Relaxed structures from a DFT study of an O vacancy near the interface of orthorhombic Hf0.5Zr0.5O2(100) on amorphous SiO2

They can include metastable forms and reference structures, such as a clean host or a free molecule. Learned potentials proposed many of the starting structures, and made any amorphous part.

A reaction's end (HHf25O173Si37Zr25, charge +1), relaxed in r2SCAN:
261
Lattice="11.3069 0 0 0.0483 11.343 0 0 0 25.8547" pbc="T T T"
O 8.673 5.757 -0.001
O 2.998 5.946 0.029
O 9.705 7.874 0.03
O 11.179 10.201 0.043
O 6.76 1.211 0.196
O 4.998 7.652 0.208
O 9.244 2.023 0.304
O 5.3 4.177 0.283
O 0.437 6.768 0.297
O 7.312 8.835 0.272
O 2.431 10.887 0.354
Zr 2.355 1.786 0.98
Zr 9.293 4.067 1.049
Hf 1.266 5.046 1.043
Hf 3.565 9.247 1.006
Zr 11.3 8.547 1.215
Zr 4.699 5.818 1.25
Zr 6.802 10.686 1.293
Hf 5.817 2.701 1.421
Hf 8.239 7.348 1.4
Hf 10.445 0.581 1.472
O 4.182 1.598 1.839
O 8.759 10.8 1.794
O 11.03 3.778 1.903
O 6.595 6.236 1.896
O 1.886 8.444 1.86
O 7.621 3.315 2.279
O 5.285 10.053 2.391
O 0.887 1.053 2.481
O 2.04 3.316 2.527
O 3.083 5.526 2.486
O 8.906 5.569 2.618
O 4.178 7.838 2.63
O 9.888 7.908 2.572
O 11.002 10.22 2.695
O 6.431 0.987 2.775
O 5.22 4.083 2.948
O 0.69 6.189 2.941
O 7.48 8.689 2.947
O 2.983 10.72 3.042
O 9.765 1.705 3.061
Zr 7.056 5.107 3.646
Zr 2.43 7.329 3.62
Zr 4.545 0.468 3.681
Zr 0.274 2.83 3.695
Zr 9.245 9.667 3.751
Hf 7.936 1.779 4.017
Hf 3.407 4.068 4.006
Hf 10.302 6.299 4.05
Hf 5.653 8.56 3.955
Hf 1.237 10.851 4.011
O 3.52 1.998 4.501
O 10.359 4.244 4.537
O 5.829 6.515 4.467
O 1.24 8.776 4.487
O 8.107 11.106 4.54
O 7.295 3.523 4.995
O 5.072 10.303 5.04
O 0.501 1.253 5.056
O 2.765 5.79 5.059
O 9.569 8.068 5.072
O 8.459 5.805 5.228
O 3.936 8.066 5.249
O 1.677 3.536 5.266
O 10.711 10.361 5.291
O 6.184 1.273 5.364
O 9.175 2.003 5.735
O 4.695 4.243 5.699
O 0.2 6.517 5.727
O 6.98 8.8 5.652
O 2.498 11.078 5.709
Zr 2.311 1.788 6.331
Zr 9.101 4.064 6.315
Zr 4.573 6.328 6.288
Zr 0.069 8.618 6.306
Zr 6.85 10.872 6.32
Hf 10.354 0.621 6.642
Hf 8.113 7.41 6.611
Hf 3.652 9.661 6.633
Hf 5.836 2.863 6.675
Hf 1.353 5.122 6.677
O 6.422 6.222 7.106
O 1.927 8.551 7.125
O 4.133 1.733 7.213
O 10.943 3.97 7.176
O 8.677 10.827 7.182
O 0.82 1.116 7.623
O 7.604 3.423 7.701
O 3.131 5.653 7.674
O 9.886 7.942 7.652
O 5.4 10.223 7.679
O 11.03 10.209 7.846
O 8.773 5.675 7.852
O 4.277 7.968 7.863
O 6.516 1.148 8.007
O 1.982 3.386 7.967
O 7.502 8.556 8.32
O 9.751 1.758 8.419
O 5.221 3.948 8.427
O 0.746 6.258 8.351
O 3.056 10.81 8.379
Zr 6.929 5.215 8.931
Zr 2.504 7.424 8.898
Zr 9.205 9.733 8.915
Zr 4.741 0.633 9.007
Zr 0.167 2.883 8.987
Hf 10.203 6.418 9.199
Hf 1.214 10.825 9.172
Hf 5.694 8.7 9.312
Hf 7.92 1.924 9.373
Hf 3.418 4.024 9.385
O 5.685 6.605 9.685
O 1.205 8.765 9.65
O 10.3 4.359 9.832
O 3.514 1.964 10.014
O 8.277 11.281 9.973
O 0.603 1.212 10.142
O 9.604 8.153 10.243
O 2.719 5.817 10.267
O 5.138 10.455 10.29
O 7.29 3.702 10.418
O 8.398 5.984 10.407
O 10.704 10.378 10.374
O 3.884 8.2 10.544
O 6.179 1.453 10.667
O 1.593 3.541 10.667
O 7.033 8.963 10.932
O 11.304 6.548 11.033
O 9.162 2.215 11.15
O 4.658 4.301 11.069
O 2.248 10.842 11.135
Zr 9.027 4.29 11.512
Zr 4.44 6.407 11.473
Zr 0.142 8.671 11.465
Zr 2.16 1.555 11.563
Hf 10.009 0.426 11.679
Zr 6.742 10.963 11.722
Hf 8.242 7.577 11.85
Hf 1.217 5.271 11.892
Hf 5.889 3.049 12.156
O 6.377 6.417 12.159
O 1.841 8.228 12.294
Hf 3.358 9.519 12.332
O 10.847 4.007 12.539
O 0.257 1.498 12.645
O 8.478 11.125 12.603
O 2.997 5.818 12.865
O 9.886 8.222 12.899
O 11.011 10.35 12.94
O 3.468 0.986 12.992
O 8.771 5.836 12.993
O 5.172 10.394 13.125
O 6.081 1.278 13.186
O 7.437 3.84 13.247
O 4.604 7.774 13.192
O 1.856 3.287 13.332
Si 0.238 2.884 13.459
O 7.285 8.335 13.529
O 4.501 3.428 13.594
Si 6.102 7.283 13.577
Si 4.787 0.505 13.826
O 0.785 5.875 13.806
Si 10.347 9.327 14.025
Si 7.805 5.192 14.156
O 2.695 9.881 14.181
Si 3.141 3.519 14.43
Si 2.265 6.142 14.36
O 6.482 6.064 14.621
O 0.302 8.741 14.832
O 10.912 2.68 14.884
O 9.222 9.72 15.112
O 2.877 4.904 15.213
O 2.529 7.468 15.219
Si 1.868 8.955 15.202
O 4.735 0.656 15.451
O 2.847 2.353 15.516
O 8.709 5.034 15.476
O 0.35 0.343 15.992
Si 11.015 1.798 16.241
Si 4.096 1.834 16.402
O 9.451 7.46 16.407
O 5.073 3.143 16.507
Si 9.196 9.06 16.609
Si 9.411 5.868 16.69
O 1.784 9.596 16.707
O 9.5 1.56 16.757
O 10.822 5.139 17.021
Si 0.552 10.545 17.161
O 0.53 2.724 17.281
O 7.499 3.131 17.357
O 7.771 9.351 17.375
O 10.454 9.737 17.401
Si 6.023 3.65 17.716
O 3.683 1.44 17.927
Si 8.7 2.27 17.971
O 6.063 5.25 18.004
Si 11.104 3.93 18.081
O 8.622 5.657 18.063
O 0.826 0.046 18.511
O 9.761 3.249 18.718
Si 7.059 9.074 18.837
O 8.052 1.149 18.927
Si 7.279 5.939 18.866
O 5.51 2.902 19.054
O 7.239 7.511 19.106
O 5.457 9.249 19.187
O 0.733 4.441 19.267
Si 4.255 1.942 19.383
O 1.363 6.995 19.707
O 7.828 10.028 19.893
Si 0.345 11.025 19.995
Si 8.47 0.126 20.102
O 0.598 9.453 20.115
O 10.099 11.325 20.125
O 4.77 0.659 20.198
O 7.386 5.249 20.304
O 3.28 2.72 20.442
Si 1.161 5.522 20.353
O 3.128 8.828 20.509
Si 1.593 8.316 20.621
Si 4.743 8.919 20.628
O 2.558 5.138 21.031
O 1.025 0.528 21.15
O 5.009 4.517 21.199
O 5.309 7.556 21.308
O 8.039 0.76 21.514
Si 3.541 3.968 21.48
Si 6.553 4.715 21.558
O 0.113 5.62 21.592
O 5.138 10.039 21.742
Si 4.721 0.258 21.771
O 7.211 3.295 21.882
O 1.069 7.995 22.131
O 3.28 0.455 22.421
Si 7.222 1.798 22.414
Si 1.708 0.692 22.588
O 5.746 1.176 22.627
O 6.558 5.795 22.778
Si 0.451 6.643 22.807
Si 5.545 7.065 22.835
O 3.415 3.688 23.088
O 1.423 2.153 23.234
O 4.14 6.727 23.549
O 10.424 6.727 23.709
O 6.255 8.225 23.744
O 1.208 10.933 23.667
O 7.997 1.974 23.824
O 1.649 6.191 23.789
Si 2.56 2.858 24.193
Si 2.878 6.922 24.563
O 3.352 1.734 25.033
O 2.713 8.435 25.126
H 8.642 11.181 25.053
Si 8.168 1.246 25.212
Si 5.948 8.677 25.241
Si 10.248 6.355 25.286
Si 1.107 11.056 25.258
O 1.927 3.559 25.591
O 10.783 4.761 25.571
O 5.276 10.114 25.616
O 0.531 1.178 25.798

A reaction's end (HHf25O173Si37Zr25, charge +1), relaxed in r2SCAN:
261
Lattice="11.3069 0 0 0.0483 11.343 0 0 0 25.8547" pbc="T T T"
O 9.7 8.015 0.018
O 11.187 10.261 0.045
O 6.771 1.05 0.144
O 2.904 5.966 0.12
O 4.933 7.658 0.244
O 7.249 8.859 0.242
O 5.095 4.162 0.3
O 0.375 6.809 0.305
O 2.396 10.962 0.338
Zr 2.483 1.792 1.007
Zr 9.126 4.247 1.011
Hf 1.132 5.008 0.967
Hf 3.555 9.291 1.065
Zr 11.281 8.59 1.235
Hf 6.023 2.769 1.288
Zr 4.67 5.805 1.283
Zr 6.793 10.7 1.257
Hf 10.314 0.558 1.434
Hf 8.213 7.444 1.405
O 4.296 1.676 1.762
O 10.921 3.662 1.768
O 8.755 10.671 1.774
O 6.595 6.236 1.861
O 1.859 8.491 1.89
O 0.852 1.08 2.304
O 5.286 10.103 2.402
O 2.022 3.374 2.456
O 7.675 3.371 2.46
O 3.142 5.58 2.595
O 8.874 5.655 2.598
O 9.892 7.937 2.583
O 6.488 1.038 2.73
O 4.14 7.928 2.661
O 10.985 10.252 2.692
O 5.261 4.098 2.936
O 0.67 6.138 2.901
O 9.703 1.637 3.006
O 7.457 8.674 2.98
O 2.991 10.845 2.951
Zr 4.617 0.541 3.633
Zr 0.246 2.854 3.586
Zr 2.416 7.33 3.632
Zr 7.032 5.146 3.665
Zr 9.232 9.692 3.77
Hf 1.248 10.886 3.942
Hf 7.908 1.846 4.043
Hf 3.427 4.096 4.002
Hf 10.298 6.314 4.038
Hf 5.632 8.607 3.972
O 3.509 2.016 4.438
O 10.325 4.244 4.476
O 5.797 6.555 4.468
O 1.237 8.817 4.473
O 8.083 11.133 4.532
O 0.498 1.278 4.944
O 5.049 10.36 5.025
O 7.267 3.581 5.073
O 2.755 5.821 5.099
O 9.561 8.094 5.077
O 1.664 3.562 5.218
O 8.47 5.838 5.226
O 6.166 1.316 5.325
O 3.921 8.101 5.262
O 10.704 10.389 5.277
O 9.178 2.036 5.722
O 4.678 4.27 5.698
O 0.205 6.541 5.699
O 6.961 8.835 5.667
O 2.468 11.095 5.675
Zr 2.303 1.812 6.273
Zr 9.095 4.099 6.313
Zr 4.564 6.365 6.298
Zr 0.069 8.651 6.288
Zr 6.841 10.909 6.307
Hf 10.346 0.642 6.611
Hf 8.112 7.442 6.612
Hf 3.636 9.703 6.62
Hf 5.84 2.905 6.677
Hf 1.363 5.139 6.661
O 10.941 3.999 7.15
O 6.423 6.243 7.102
O 1.919 8.585 7.125
O 4.125 1.752 7.172
O 8.671 10.852 7.172
O 0.81 1.149 7.559
O 9.891 7.97 7.648
O 7.62 3.449 7.722
O 3.137 5.673 7.69
O 5.393 10.251 7.662
O 11.024 10.239 7.836
O 1.984 3.409 7.938
O 8.772 5.709 7.851
O 4.269 7.999 7.862
O 6.52 1.178 7.977
O 0.746 6.281 8.335
O 7.505 8.582 8.323
O 9.755 1.773 8.408
O 5.226 3.969 8.421
O 3.05 10.846 8.361
Zr 6.937 5.24 8.933
Zr 2.499 7.45 8.894
Zr 9.21 9.759 8.908
Zr 4.742 0.663 8.978
Zr 0.168 2.906 8.957
Hf 10.209 6.444 9.195
Hf 1.211 10.842 9.153
Hf 5.691 8.726 9.303
Hf 7.926 1.95 9.367
Hf 3.412 4.056 9.369
O 1.197 8.788 9.648
O 5.689 6.63 9.681
O 10.302 4.377 9.82
O 3.522 1.989 9.99
O 8.274 11.299 9.967
O 0.633 1.238 10.097
O 9.602 8.181 10.242
O 2.719 5.847 10.264
O 5.14 10.486 10.265
O 7.296 3.727 10.422
O 8.408 6.003 10.413
O 10.707 10.41 10.377
O 3.886 8.227 10.544
O 6.18 1.48 10.638
O 1.599 3.567 10.641
O 7.02 8.975 10.938
O 11.309 6.572 11.025
O 9.163 2.229 11.146
O 4.656 4.32 11.058
O 2.249 10.856 11.126
Zr 2.176 1.571 11.533
Zr 9.039 4.308 11.515
Zr 4.447 6.429 11.465
Zr 0.138 8.696 11.468
Hf 9.996 0.437 11.69
Zr 6.738 10.986 11.698
Hf 1.227 5.293 11.874
Hf 8.238 7.59 11.853
Hf 5.901 3.074 12.138
O 6.383 6.414 12.161
O 1.838 8.249 12.29
Hf 3.359 9.538 12.327
O 10.867 4.016 12.525
O 0.271 1.508 12.616
O 8.465 11.134 12.604
O 3.006 5.831 12.853
O 9.892 8.218 12.898
O 3.477 1.001 12.977
O 8.78 5.842 13.012
O 10.98 10.361 12.966
O 5.177 10.41 13.109
O 6.089 1.294 13.153
O 7.451 3.845 13.247
O 4.613 7.783 13.189
O 1.895 3.29 13.295
Si 0.279 2.895 13.43
O 7.289 8.332 13.533
O 4.53 3.442 13.596
Si 6.105 7.28 13.58
Si 4.8 0.525 13.807
O 0.795 5.878 13.793
Si 10.34 9.31 14.042
Si 7.813 5.19 14.171
O 2.703 9.889 14.181
Si 2.274 6.144 14.347
Si 3.162 3.523 14.416
O 6.486 6.064 14.626
O 0.313 8.739 14.831
O 11.024 2.701 14.88
O 2.884 4.904 15.199
O 2.545 7.467 15.206
Si 1.882 8.951 15.195
O 9.209 9.628 15.153
O 4.771 0.684 15.431
O 2.876 2.363 15.513
O 8.687 5.008 15.512
O 0.37 0.305 15.973
Si 11.072 1.779 16.209
Si 4.122 1.84 16.403
O 9.529 7.372 16.46
O 9.526 1.583 16.63
O 5.078 3.161 16.567
Si 9.228 8.961 16.65
Si 9.416 5.786 16.749
O 1.801 9.571 16.709
O 10.816 5.026 17.056
Si 0.561 10.514 17.15
O 0.57 2.648 17.31
O 7.522 3.089 17.358
O 10.47 9.7 17.41
O 7.813 9.157 17.462
Si 6.06 3.596 17.781
O 3.713 1.388 17.914
Si 8.725 2.181 17.895
Si 11.114 3.828 18.122
O 8.653 5.591 18.145
O 6.114 5.172 18.183
O 0.82 0.02 18.499
O 8.114 0.949 18.726
O 9.774 3.11 18.727
Si 7.12 8.927 18.939
Si 7.357 5.816 19.048
O 5.582 2.766 19.082
O 5.508 9.103 19.222
O 0.717 4.355 19.323
Si 4.288 1.852 19.38
O 7.332 7.388 19.35
O 1.332 6.931 19.694
O 7.856 9.959 19.947
Si 8.48 0.079 20.032
Si 0.347 10.981 19.979
O 0.592 9.406 20.087
O 4.771 0.567 20.21
O 10.11 11.291 20.168
O 3.303 2.664 20.407
Si 1.205 5.46 20.362
O 3.119 8.775 20.44
O 7.493 5.042 20.458
Si 1.588 8.266 20.58
Si 4.726 8.824 20.636
O 2.668 5.115 20.935
O 1.075 0.48 21.114
O 7.986 0.896 21.308
O 5.117 4.326 21.263
Si 3.591 3.91 21.434
O 5.217 7.452 21.353
O 0.207 5.546 21.646
Si 6.624 4.591 21.744
Si 4.759 0.183 21.788
O 5.095 9.948 21.754
O 1.104 7.963 22.106
O 3.32 0.466 22.436
O 7.269 3.252 22.358
Si 1.743 0.646 22.549
Si 7.309 1.65 22.535
O 5.81 1.042 22.662
Si 0.47 6.641 22.816
O 6.522 5.77 22.859
Si 5.486 7.016 22.889
O 3.358 3.664 23.034
O 1.39 2.085 23.255
O 4.099 6.686 23.643
O 1.23 10.871 23.612
O 10.419 6.808 23.676
O 8.228 1.339 23.835
O 6.179 8.216 23.755
O 1.619 6.203 23.852
Si 2.563 2.846 24.169
Si 2.835 6.939 24.647
H 0.295 1.802 24.814
O 3.36 1.734 25.005
O 2.655 8.469 25.167
Si 5.864 8.678 25.248
Si 1.128 10.996 25.194
Si 10.211 6.481 25.262
Si 8.258 1.647 25.427
O 1.861 3.529 25.526
O 10.7 4.837 25.532
O 0.46 1.221 25.58
O 5.177 10.103 25.629
O 7.772 3.218 25.729
O 8.645 5.947 25.811

A reaction's end (HHf25O173Si37Zr25, charge +1), relaxed in r2SCAN:
261
Lattice="11.3069 0 0 0.0483 11.343 0 0 0 25.8547" pbc="T T T"
O 3.101 6.047 0.037
O 9.809 7.967 0.081
O 11.206 10.263 0.133
O 6.774 1.139 0.236
O 10.85 4.926 0.207
O 0.607 6.949 0.168
O 5.115 7.67 0.224
O 7.398 8.903 0.223
O 5.275 4.204 0.327
O 2.462 10.933 0.344
Zr 2.31 1.911 0.949
Zr 9.116 4.162 1.045
Hf 1.472 5.25 1.009
Hf 3.625 9.317 0.988
Zr 4.785 5.868 1.292
Zr 0.054 8.596 1.284
Zr 6.841 10.674 1.327
Hf 5.853 2.73 1.441
Hf 8.271 7.428 1.393
Hf 10.475 0.642 1.527
O 10.453 2.796 1.654
O 1.977 8.459 1.843
O 8.795 10.813 1.796
O 4.134 1.744 1.863
O 6.672 6.238 1.906
O 7.65 3.281 2.435
O 1.735 3.494 2.407
O 5.264 10.096 2.384
O 0.979 1.039 2.514
O 3.106 5.548 2.477
O 8.907 5.631 2.629
O 4.237 7.842 2.635
O 9.883 7.978 2.604
O 11.057 10.246 2.719
O 6.402 1.005 2.788
O 0.664 6.264 2.856
O 7.461 8.778 2.918
O 5.236 4.128 2.972
O 3.003 10.707 3.075
O 9.746 1.314 3.382
Zr 0.12 2.759 3.636
Zr 2.471 7.393 3.625
Zr 4.526 0.5 3.674
Zr 7.067 5.133 3.698
Zr 9.273 9.778 3.747
Hf 3.362 4.088 4.002
Hf 10.297 6.362 4.032
Hf 5.666 8.614 3.968
Hf 1.258 10.892 4.034
Hf 7.89 1.771 4.09
O 10.312 4.245 4.425
O 3.455 2.036 4.457
O 5.838 6.55 4.473
O 1.236 8.792 4.482
O 7.986 11.063 4.578
O 2.752 5.827 5.035
O 0.501 1.31 5.077
O 7.264 3.57 5.076
O 9.544 8.13 5.076
O 5.056 10.345 5.052
O 1.65 3.582 5.237
O 8.482 5.84 5.238
O 3.922 8.099 5.242
O 10.718 10.401 5.306
O 6.153 1.31 5.381
O 4.639 4.26 5.684
O 0.179 6.531 5.708
O 6.92 8.796 5.692
O 2.494 11.12 5.731
O 9.125 2.04 5.815
Zr 2.288 1.849 6.322
Zr 9.08 4.095 6.336
Zr 4.569 6.359 6.284
Zr 0.051 8.646 6.306
Zr 6.828 10.894 6.347
Hf 8.106 7.443 6.616
Hf 3.639 9.693 6.639
Hf 10.345 0.655 6.659
Hf 5.824 2.907 6.689
Hf 1.346 5.146 6.655
O 10.933 3.989 7.148
O 6.415 6.224 7.103
O 1.914 8.577 7.122
O 4.12 1.761 7.204
O 8.669 10.848 7.193
O 0.817 1.146 7.626
O 7.606 3.454 7.737
O 3.121 5.684 7.66
O 9.884 7.967 7.657
O 5.379 10.244 7.695
O 1.976 3.419 7.946
O 8.763 5.708 7.86
O 4.27 7.989 7.862
O 11.021 10.236 7.856
O 6.508 1.179 8.009
O 0.737 6.279 8.341
O 7.496 8.58 8.331
O 9.754 1.77 8.448
O 5.212 3.984 8.423
O 3.048 10.825 8.392
Zr 6.931 5.241 8.943
Zr 2.494 7.449 8.892
Zr 9.198 9.759 8.925
Zr 4.733 0.657 9.003
Zr 0.168 2.908 8.984
Hf 10.201 6.442 9.202
Hf 1.206 10.847 9.175
Hf 5.684 8.725 9.321
Hf 7.917 1.947 9.385
Hf 3.408 4.055 9.377
O 5.684 6.632 9.691
O 1.195 8.785 9.653
O 10.285 4.377 9.819
O 3.51 1.993 10.001
O 8.264 11.298 9.984
O 0.613 1.237 10.137
O 9.596 8.177 10.249
O 2.721 5.847 10.261
O 5.138 10.484 10.291
O 7.285 3.725 10.428
O 8.399 6.003 10.42
O 10.699 10.407 10.391
O 1.584 3.575 10.632
O 3.881 8.226 10.555
O 6.172 1.476 10.664
O 7.02 8.975 10.946
O 11.306 6.573 11.024
O 4.647 4.317 11.065
O 2.242 10.855 11.148
O 9.153 2.231 11.169
Zr 2.171 1.573 11.544
Zr 9.03 4.308 11.522
Zr 4.447 6.43 11.473
Zr 0.134 8.694 11.47
Hf 10.001 0.442 11.705
Zr 6.735 10.981 11.722
Hf 1.23 5.303 11.876
Hf 8.236 7.587 11.86
Hf 5.897 3.068 12.146
O 6.378 6.41 12.173
O 1.829 8.247 12.306
Hf 3.346 9.534 12.355
O 10.868 4.028 12.514
O 0.272 1.515 12.639
O 8.466 11.136 12.616
O 3 5.852 12.86
O 9.893 8.214 12.897
O 3.476 1.01 12.979
O 8.778 5.841 13.015
O 10.981 10.361 12.973
O 5.166 10.407 13.127
O 6.08 1.293 13.182
O 1.91 3.324 13.25
O 7.451 3.84 13.241
O 4.612 7.782 13.206
Si 0.296 2.92 13.417
O 7.285 8.332 13.537
O 4.541 3.466 13.602
Si 6.106 7.277 13.592
Si 4.786 0.522 13.821
O 0.788 5.889 13.795
Si 10.335 9.307 14.043
Si 7.815 5.179 14.171
O 2.687 9.893 14.209
Si 3.16 3.553 14.394
Si 2.264 6.167 14.356
O 6.499 6.063 14.638
O 0.298 8.742 14.847
O 11.108 2.757 14.888
O 9.187 9.607 15.136
O 2.881 4.922 15.195
O 2.524 7.481 15.233
Si 1.859 8.968 15.233
O 4.713 0.665 15.443
O 2.84 2.378 15.46
O 8.704 4.96 15.492
O 0.345 0.3 15.976
Si 11.1 1.799 16.186
Si 4.046 1.834 16.386
O 9.53 1.663 16.522
O 9.511 7.336 16.451
O 5.048 3.11 16.583
Si 9.191 8.926 16.624
Si 9.418 5.747 16.733
O 1.751 9.589 16.749
O 10.819 5.005 17.073
Si 0.49 10.523 17.175
O 0.591 2.634 17.316
O 7.486 2.98 17.415
O 7.751 9.11 17.391
O 10.412 9.678 17.405
Si 6.022 3.477 17.825
O 3.539 1.428 17.874
Si 8.756 2.12 17.855
Si 11.117 3.797 18.131
O 8.614 5.509 18.094
O 6.069 5.048 18.23
O 0.645 0.064 18.525
O 8.284 0.774 18.592
O 9.779 3.054 18.716
Si 7.06 8.856 18.861
Si 7.335 5.74 19.012
O 5.526 2.59 19.089
O 7.283 7.318 19.246
O 5.454 9.041 19.161
O 0.718 4.312 19.338
Si 4.139 1.797 19.352
O 1.269 6.899 19.709
O 7.802 9.865 19.883
Si 0.299 10.97 20.033
Si 8.511 11.306 19.968
O 4.415 0.403 20.091
O 0.721 9.431 20.058
O 10.047 11.104 20.334
O 3.29 2.669 20.444
O 7.541 5.01 20.434
Si 1.218 5.419 20.368
O 3.148 8.594 20.532
Si 1.576 8.215 20.609
Si 4.752 8.764 20.617
O 2.713 5.132 20.892
O 7.811 0.882 21.099
O 0.978 0.523 21.153
O 5.149 4.35 21.24
O 5.399 7.453 21.318
Si 3.623 3.932 21.439
Si 4.568 0.119 21.681
Si 6.664 4.583 21.717
O 0.266 5.455 21.685
O 5.104 9.933 21.698
O 0.978 7.942 22.103
Si 7.123 1.615 22.32
O 7.271 3.213 22.309
O 5.579 1.167 22.379
O 3.195 0.287 22.469
Si 1.647 0.664 22.602
O 6.645 5.754 22.841
Si 0.513 6.565 22.842
Si 5.654 7.034 22.856
O 3.403 3.717 23.043
O 1.431 2.154 23.211
O 4.252 6.708 23.569
O 7.884 1.107 23.661
O 6.335 8.237 23.729
O 1.103 10.948 23.697
O 1.78 6.226 23.773
O 10.504 6.56 23.776
Si 2.55 2.907 24.154
Si 2.987 6.993 24.539
O 3.334 1.806 25.032
O 2.866 8.51 25.071
Si 8.022 1.623 25.152
Si 6.017 8.706 25.221
Si 1.108 11.097 25.289
Si 10.337 6.447 25.39
O 8.136 3.176 25.46
O 1.922 3.68 25.515
H 9.256 0.92 25.62
O 5.324 10.129 25.612
O 0.548 1.234 25.795
O 8.72 5.923 25.816
